Relaxed structures from a DFT study of CH3C(CH3)N adsorbed on Co/Si-terminated CoSi(100)

They can include metastable forms and reference structures, such as a clean host or a free molecule. Learned potentials proposed many of the starting structures, and made any amorphous part.

A slab (C3Co48H6NSi48), relaxed in rev-vdW-DF2 with the first 48 atoms held:
106
Lattice="12.4992 0 0 -3.1248 9.3744 0 0 0 25" pbc="T T F"
Co 0 2.219 6
Co 6.25 2.219 6
Co 3.125 5.344 6
Co 9.374 5.344 6
Co 0 8.469 6
Co 6.25 8.469 6
Si 0.983 0 6.055
Si 7.232 0 6.055
Si 4.107 3.125 6.055
Si 10.357 3.125 6.055
Si 0.983 6.25 6.055
Si 7.232 6.25 6.055
Si 4.687 0.58 6.874
Si 10.937 0.58 6.874
Co 2.468 1.562 6.929
Co 8.718 1.562 6.929
Si 1.562 3.704 6.874
Si 7.812 3.704 6.874
Co -0.657 4.687 6.929
Co 5.593 4.687 6.929
Si -1.562 6.829 6.874
Si 4.687 6.829 6.874
Co 2.468 7.812 6.929
Co 8.718 7.812 6.929
Co 4.687 2.468 8.21
Co 10.937 2.468 8.21
Co 1.562 5.593 8.21
Co 7.812 5.593 8.21
Co -1.562 8.718 8.21
Co 4.687 8.718 8.21
Si 0.58 1.562 8.264
Si 6.829 1.562 8.264
Si 3.704 4.687 8.264
Si 9.954 4.687 8.264
Si 0.58 7.812 8.264
Si 6.829 7.812 8.264
Co 5.344 0 9.139
Co 11.594 0 9.139
Si 3.125 0.983 9.084
Si 9.374 0.983 9.084
Co 2.219 3.125 9.139
Co 8.469 3.125 9.139
Si 0 4.107 9.084
Si 6.25 4.107 9.084
Co -0.906 6.25 9.139
Co 5.344 6.25 9.139
Si 3.125 7.232 9.084
Si 9.374 7.232 9.084
Co 0.012 2.212 10.421
Co 6.259 2.22 10.427
Co 3.137 5.339 10.425
Co 9.394 5.352 10.428
Co 0.013 8.466 10.419
Co 6.259 8.467 10.425
Si 7.23 0.005 10.492
Si 4.107 3.125 10.497
Si 10.358 3.12 10.486
Si 0.985 6.247 10.492
Si 7.241 6.254 10.492
Si -2.147 9.368 10.499
Si 4.691 0.571 11.302
Si 10.938 0.571 11.314
Co 2.481 1.53 11.315
Co 8.726 1.551 11.307
Si 1.57 3.688 11.3
Si 7.816 3.705 11.305
Co -0.638 4.649 11.305
Co 5.612 4.666 11.311
Si -1.534 6.82 11.289
Si 4.687 6.821 11.299
Co 2.483 7.786 11.309
Co 8.737 7.799 11.373
Co 4.733 2.49 12.615
Co 10.977 2.479 12.602
Co 1.613 5.606 12.605
Co 7.865 5.621 12.608
Co -1.527 8.723 12.611
Co 4.727 8.752 12.608
Si 0.593 1.53 12.832
Si 6.86 1.558 12.849
Si 3.738 4.67 12.849
Si 9.993 4.665 12.843
Si 0.61 7.799 12.848
Si 6.828 7.814 12.761
Co 2.209 3.061 13.403
Co 8.451 3.098 13.423
Co -0.878 6.184 13.384
Co 5.336 6.21 13.402
Co 2.215 9.324 13.402
Co 11.504 0.029 13.547
Si 3.221 0.934 13.469
Si 9.422 0.991 13.497
Si 0.1 4.054 13.464
Si 6.342 4.093 13.48
Si 9.524 7.114 13.522
Si 3.225 7.198 13.472
N 8.732 8.003 14.855
C 8.482 7.78 16.099
H 9.643 5.96 16.196
H 10.657 0.317 16.357
H 7.937 5.798 16.669
C 8.821 6.46 16.729
C 7.781 8.797 16.943
H 6.856 8.366 17.363
H 9.081 6.572 17.791
H 8.414 9.084 17.799

A slab (C3Co48H6NSi48), relaxed in rev-vdW-DF2 with the first 48 atoms held:
106
Lattice="12.4992 0 0 -3.1248 9.3744 0 0 0 25" pbc="T T F"
Co 0 2.219 6
Co 6.25 2.219 6
Co 3.125 5.344 6
Co 9.374 5.344 6
Co 0 8.469 6
Co 6.25 8.469 6
Si 0.983 0 6.055
Si 7.232 0 6.055
Si 4.107 3.125 6.055
Si 10.357 3.125 6.055
Si 0.983 6.25 6.055
Si 7.232 6.25 6.055
Si 4.687 0.58 6.874
Si 10.937 0.58 6.874
Co 2.468 1.562 6.929
Co 8.718 1.562 6.929
Si 1.562 3.704 6.874
Si 7.812 3.704 6.874
Co -0.657 4.687 6.929
Co 5.593 4.687 6.929
Si -1.562 6.829 6.874
Si 4.687 6.829 6.874
Co 2.468 7.812 6.929
Co 8.718 7.812 6.929
Co 4.687 2.468 8.21
Co 10.937 2.468 8.21
Co 1.562 5.593 8.21
Co 7.812 5.593 8.21
Co -1.562 8.718 8.21
Co 4.687 8.718 8.21
Si 0.58 1.562 8.264
Si 6.829 1.562 8.264
Si 3.704 4.687 8.264
Si 9.954 4.687 8.264
Si 0.58 7.812 8.264
Si 6.829 7.812 8.264
Co 5.344 0 9.139
Co 11.594 0 9.139
Si 3.125 0.983 9.084
Si 9.374 0.983 9.084
Co 2.219 3.125 9.139
Co 8.469 3.125 9.139
Si 0 4.107 9.084
Si 6.25 4.107 9.084
Co -0.906 6.25 9.139
Co 5.344 6.25 9.139
Si 3.125 7.232 9.084
Si 9.374 7.232 9.084
Co 0.01 2.217 10.425
Co 6.263 2.217 10.418
Co 3.137 5.337 10.421
Co 9.384 5.346 10.427
Co 0.02 8.476 10.428
Co 6.262 8.464 10.425
Si 0.991 0.004 10.492
Si 4.103 3.119 10.499
Si 10.355 3.13 10.492
Si 0.984 6.245 10.485
Si 7.232 6.25 10.496
Si 4.11 9.372 10.492
Si 4.715 0.571 11.288
Si 10.937 0.571 11.299
Co 8.733 1.536 11.309
Si 1.564 3.696 11.314
Si 7.817 3.696 11.302
Co -0.649 4.676 11.307
Co 5.606 4.655 11.314
Si -1.558 6.83 11.306
Si 4.695 6.814 11.3
Co 2.487 7.774 11.305
Co 8.737 7.791 11.312
Co 2.487 1.549 11.373
Co 4.723 2.474 12.609
Co 10.977 2.502 12.608
Co 1.603 5.604 12.602
Co 7.858 5.615 12.615
Co -1.508 8.747 12.61
Co 4.739 8.732 12.605
Si 6.861 1.55 12.848
Si 0.58 1.565 12.766
Si 3.719 4.656 12.83
Si 9.985 4.683 12.849
Si 0.619 7.788 12.843
Si 6.863 7.795 12.848
Co 8.466 3.075 13.401
Co -0.923 6.223 13.424
Co 5.335 6.186 13.403
Co 2.248 9.309 13.382
Co 8.461 9.335 13.403
Si 3.273 0.861 13.519
Si 9.474 0.949 13.471
Co 2.132 3.156 13.547
Si 0.049 4.115 13.498
Si 6.346 4.059 13.469
Si 3.226 7.179 13.464
Si 9.468 7.218 13.48
N 2.514 1.769 14.858
C 2.354 1.593 16.123
H 0.375 9.137 16.183
H 1.339 3.472 16.364
C 2.755 0.305 16.782
H -1.259 9.031 16.88
C 1.729 2.65 16.978
H 0.917 2.223 17.589
H 2.478 3.052 17.682
H 3.148 0.478 17.794

A slab (C3Co48H6NSi48), relaxed in rev-vdW-DF2 with the first 48 atoms held:
106
Lattice="12.4992 0 0 -3.1248 9.3744 0 0 0 25" pbc="T T F"
Co 0 2.219 6
Co 6.25 2.219 6
Co 3.125 5.344 6
Co 9.374 5.344 6
Co 0 8.469 6
Co 6.25 8.469 6
Si 0.983 0 6.055
Si 7.232 0 6.055
Si 4.107 3.125 6.055
Si 10.357 3.125 6.055
Si 0.983 6.25 6.055
Si 7.232 6.25 6.055
Si 4.687 0.58 6.874
Si 10.937 0.58 6.874
Co 2.468 1.562 6.929
Co 8.718 1.562 6.929
Si 1.562 3.704 6.874
Si 7.812 3.704 6.874
Co -0.657 4.687 6.929
Co 5.593 4.687 6.929
Si -1.562 6.829 6.874
Si 4.687 6.829 6.874
Co 2.468 7.812 6.929
Co 8.718 7.812 6.929
Co 4.687 2.468 8.21
Co 10.937 2.468 8.21
Co 1.562 5.593 8.21
Co 7.812 5.593 8.21
Co -1.562 8.718 8.21
Co 4.687 8.718 8.21
Si 0.58 1.562 8.264
Si 6.829 1.562 8.264
Si 3.704 4.687 8.264
Si 9.954 4.687 8.264
Si 0.58 7.812 8.264
Si 6.829 7.812 8.264
Co 5.344 0 9.139
Co 11.594 0 9.139
Si 3.125 0.983 9.084
Si 9.374 0.983 9.084
Co 2.219 3.125 9.139
Co 8.469 3.125 9.139
Si 0 4.107 9.084
Si 6.25 4.107 9.084
Co -0.906 6.25 9.139
Co 5.344 6.25 9.139
Si 3.125 7.232 9.084
Si 9.374 7.232 9.084
Co 0.014 2.217 10.428
Co 6.264 2.22 10.418
Co 3.135 5.341 10.428
Co 9.385 5.338 10.426
Co 0.01 8.467 10.426
Co 6.264 8.468 10.419
Si 0.984 0.001 10.496
Si 4.11 3.125 10.502
Si 10.358 3.125 10.487
Si 0.98 6.249 10.494
Si 7.234 6.243 10.485
Si 4.111 9.373 10.486
Si 4.69 0.578 11.302
Si 10.942 0.571 11.303
Co 2.496 1.54 11.313
Co 8.738 1.543 11.314
Si 1.568 3.696 11.306
Si 7.818 3.674 11.344
Co -0.644 4.659 11.312
Co 5.601 4.666 11.314
Si -1.562 6.819 11.303
Si 4.689 6.826 11.294
Co 2.48 7.792 11.306
Co 8.73 7.788 11.304
Co 4.766 2.513 12.635
Co 10.978 2.491 12.606
Co 1.602 5.617 12.612
Co 7.832 5.593 12.587
Co -1.518 8.737 12.613
Co 4.737 8.735 12.602
Si 6.866 1.523 12.778
Si 0.612 1.551 12.838
Si 9.962 4.651 12.832
Si 0.605 7.795 12.847
Si 3.726 4.687 12.862
Si 6.87 7.794 12.854
Co 2.214 3.076 13.411
Co -0.927 6.193 13.405
Co 5.324 6.235 13.402
Co 2.208 9.329 13.405
Co 8.472 9.324 13.399
Si 9.484 0.925 13.495
Si 3.23 0.958 13.473
Co 8.491 2.999 13.513
Si 0.094 4.071 13.474
Si 3.21 7.208 13.468
Si 9.452 7.183 13.466
Si 6.258 4.141 13.569
N 7.276 3.493 14.906
C 7.186 3.41 16.188
H 9.091 2.431 16.346
H 5.299 4.46 16.263
C 5.966 3.886 16.921
C 8.295 2.813 16.997
H 5.407 3.02 17.314
H 7.911 1.995 17.629
H 8.717 3.57 17.68
H 6.246 4.507 17.787

A slab (C3Co48H6NSi48), relaxed in rev-vdW-DF2 with the first 48 atoms held:
106
Lattice="12.4992 0 0 -3.1248 9.3744 0 0 0 25" pbc="T T F"
Co 0 2.219 6
Co 6.25 2.219 6
Co 3.125 5.344 6
Co 9.374 5.344 6
Co 0 8.469 6
Co 6.25 8.469 6
Si 0.983 0 6.055
Si 7.232 0 6.055
Si 4.107 3.125 6.055
Si 10.357 3.125 6.055
Si 0.983 6.25 6.055
Si 7.232 6.25 6.055
Si 4.687 0.58 6.874
Si 10.937 0.58 6.874
Co 2.468 1.562 6.929
Co 8.718 1.562 6.929
Si 1.562 3.704 6.874
Si 7.812 3.704 6.874
Co -0.657 4.687 6.929
Co 5.593 4.687 6.929
Si -1.562 6.829 6.874
Si 4.687 6.829 6.874
Co 2.468 7.812 6.929
Co 8.718 7.812 6.929
Co 4.687 2.468 8.21
Co 10.937 2.468 8.21
Co 1.562 5.593 8.21
Co 7.812 5.593 8.21
Co -1.562 8.718 8.21
Co 4.687 8.718 8.21
Si 0.58 1.562 8.264
Si 6.829 1.562 8.264
Si 3.704 4.687 8.264
Si 9.954 4.687 8.264
Si 0.58 7.812 8.264
Si 6.829 7.812 8.264
Co 5.344 0 9.139
Co 11.594 0 9.139
Si 3.125 0.983 9.084
Si 9.374 0.983 9.084
Co 2.219 3.125 9.139
Co 8.469 3.125 9.139
Si 0 4.107 9.084
Si 6.25 4.107 9.084
Co -0.906 6.25 9.139
Co 5.344 6.25 9.139
Si 3.125 7.232 9.084
Si 9.374 7.232 9.084
Co 0.015 2.246 10.428
Co 6.266 2.22 10.428
Co 3.136 5.342 10.421
Co 9.392 5.351 10.397
Co 0.013 8.47 10.421
Co 6.256 8.456 10.425
Si 0.986 0.008 10.479
Si 4.113 3.129 10.493
Si 10.357 3.152 10.507
Si 0.967 6.244 10.506
Si 7.241 6.232 10.515
Si 4.105 9.368 10.492
Si 4.696 0.57 11.302
Si 10.932 0.566 11.288
Co 2.486 1.538 11.307
Co 8.729 1.535 11.304
Si 1.584 3.698 11.295
Si 7.842 3.706 11.303
Co 5.628 4.661 11.315
Si -1.569 6.835 11.302
Si 4.695 6.811 11.305
Co 2.479 7.776 11.316
Co 8.723 7.793 11.296
Co -0.684 4.695 11.421
Co 4.732 2.492 12.608
Co 10.988 2.452 12.59
Co 1.589 5.59 12.608
Co 4.73 8.726 12.609
Co -1.512 8.768 12.595
Co 7.932 5.595 12.669
Si 6.854 1.536 12.833
Si 3.731 4.676 12.839
Si 0.609 7.814 12.836
Si 6.864 7.786 12.848
Si 0.616 1.544 12.855
Si 10.062 4.593 13.167
Co 8.454 3.046 13.396
Co 2.231 3.069 13.41
Co 5.346 6.19 13.41
Si 9.45 7.265 13.429
Co 2.217 9.318 13.409
Co 8.45 9.336 13.407
Si 3.23 0.948 13.471
Si 9.459 0.933 13.458
Si 0.139 3.994 13.533
Si 6.357 4.066 13.47
Co -0.934 6.327 13.494
Si 3.219 7.183 13.472
N -1.131 4.758 14.621
C -1.025 5.8 15.525
H 1.147 5.719 15.64
H 9.315 5.872 15.831
C 0.28 5.999 16.253
C 10.25 6.14 16.344
H 0.392 7.051 16.555
H -2.273 7.21 16.595
H 0.289 5.388 17.176
H 10.284 5.577 17.295

A slab (C3Co48H6NSi48), relaxed in rev-vdW-DF2 with the first 48 atoms held:
106
Lattice="12.4992 0 0 -3.1248 9.3744 0 0 0 25" pbc="T T F"
Co 0 2.219 6
Co 6.25 2.219 6
Co 3.125 5.344 6
Co 9.374 5.344 6
Co 0 8.469 6
Co 6.25 8.469 6
Si 0.983 0 6.055
Si 7.232 0 6.055
Si 4.107 3.125 6.055
Si 10.357 3.125 6.055
Si 0.983 6.25 6.055
Si 7.232 6.25 6.055
Si 4.687 0.58 6.874
Si 10.937 0.58 6.874
Co 2.468 1.562 6.929
Co 8.718 1.562 6.929
Si 1.562 3.704 6.874
Si 7.812 3.704 6.874
Co -0.657 4.687 6.929
Co 5.593 4.687 6.929
Si -1.562 6.829 6.874
Si 4.687 6.829 6.874
Co 2.468 7.812 6.929
Co 8.718 7.812 6.929
Co 4.687 2.468 8.21
Co 10.937 2.468 8.21
Co 1.562 5.593 8.21
Co 7.812 5.593 8.21
Co -1.562 8.718 8.21
Co 4.687 8.718 8.21
Si 0.58 1.562 8.264
Si 6.829 1.562 8.264
Si 3.704 4.687 8.264
Si 9.954 4.687 8.264
Si 0.58 7.812 8.264
Si 6.829 7.812 8.264
Co 5.344 0 9.139
Co 11.594 0 9.139
Si 3.125 0.983 9.084
Si 9.374 0.983 9.084
Co 2.219 3.125 9.139
Co 8.469 3.125 9.139
Si 0 4.107 9.084
Si 6.25 4.107 9.084
Co -0.906 6.25 9.139
Co 5.344 6.25 9.139
Si 3.125 7.232 9.084
Si 9.374 7.232 9.084
Co 0.018 2.227 10.397
Co 6.261 2.217 10.421
Co 3.138 5.345 10.421
Co 9.381 5.332 10.425
Co 0.015 8.495 10.428
Co 6.266 8.469 10.428
Si 0.982 0.027 10.507
Si 7.238 0.004 10.493
Si 4.092 3.119 10.506
Si 10.366 3.107 10.515
Si 7.23 6.243 10.492
Si 0.986 6.258 10.479
Si 4.709 0.574 11.296
Si 10.967 0.581 11.303
Co 8.753 1.536 11.315
Si 1.556 3.711 11.302
Si 7.82 3.687 11.305
Co -0.652 4.668 11.296
Co 5.604 4.651 11.316
Si -1.567 6.816 11.288
Si 4.696 6.819 11.302
Co 2.486 7.787 11.308
Co 8.729 7.785 11.304
Co 2.441 1.57 11.421
Co 4.714 2.465 12.608
Co 1.613 5.644 12.594
Co 7.855 5.601 12.609
Co -1.511 8.702 12.59
Co 4.732 8.742 12.608
Co 11.057 2.47 12.669
Si 6.856 1.551 12.839
Si 3.734 4.689 12.836
Si 9.989 4.661 12.848
Si 6.854 7.785 12.833
Si 0.616 7.794 12.856
Si 0.688 1.468 13.168
Co 8.471 3.065 13.41
Si 0.075 4.14 13.429
Co -0.924 6.212 13.406
Co 5.342 6.193 13.409
Co 2.232 9.319 13.411
Co 8.454 9.295 13.396
Si 3.264 0.87 13.534
Si 9.482 0.942 13.47
Co 2.191 3.202 13.494
Si 6.344 4.058 13.472
Si 3.23 7.198 13.471
Si 9.459 7.183 13.458
N 1.994 1.634 14.62
C 2.098 2.677 15.525
H 4.27 2.599 15.644
H -0.061 2.747 15.828
C 3.402 2.878 16.255
C 0.872 3.016 16.342
H 3.512 3.932 16.554
H 0.848 4.086 16.593
H 3.41 2.271 17.18
H 0.906 2.453 17.293
